Relaxed crystal structures

NbWO5 (C2/m), relaxed in r2SCAN+U:
{"group": "C2/m", "cell": {"a": 12.693, "b": 3.88, "c": 7.866, "beta": 90.95}, "sites": [["W", "4i", 0.1536, 0, 0.2808], ["Nb", "4i", 0.8565, 0, 0.2144], ["O", "4i", -0.0002, 0, 0.2524], ["O", "4i", 0.3151, 0, 0.2469], ["O", "4i", 0.6846, 0, 0.2481], ["O", "4i", 0.1518, 0, 0.5032], ["O", "4i", 0.1478, 0, 0.0139]]}

NbWO5 (Pnma), relaxed in r2SCAN+U:
{"group": "Pnma", "cell": {"a": 7.843, "b": 3.881, "c": 12.731}, "sites": [["W", "4c", 0.2817, 0.25, 0.0958], ["Nb", "4c", 0.2869, 0.25, 0.3929], ["O", "4c", 0.2593, 0.25, 0.2496], ["O", "4c", 0.2461, 0.25, 0.9344], ["O", "4c", 0.2502, 0.25, 0.5648], ["O", "4c", 0.5054, 0.25, 0.0988], ["O", "4c", 0.5161, 0.25, 0.399]]}

NbW2O8 (P212121), relaxed in r2SCAN+U:
{"group": "P2_12_12_1", "cell": {"a": 7.821, "b": 3.847, "c": 20.285}, "sites": [["W", "4a", 0.0302, 0.2442, 0.8124], ["W", "4a", 0.9728, 0.2879, 0.9974], ["Nb", "4a", 0.0361, 0.2509, 0.1836], ["O", "4a", -0.0008, 0.2548, 0.9075], ["O", "4a", 0.0107, 0.251, 0.0936], ["O", "4a", 0.0025, 0.2448, 0.71], ["O", "4a", 0.995, 0.2522, 0.2918], ["O", "4a", 0.2541, 0.245, 0.8142], ["O", "4a", 0.2668, 0.2542, 0.1888], ["O", "4a", 0.7481, 0.2549, 0.0015], ["O", "4a", -0.0045, 0.7556, 0.0019]]}
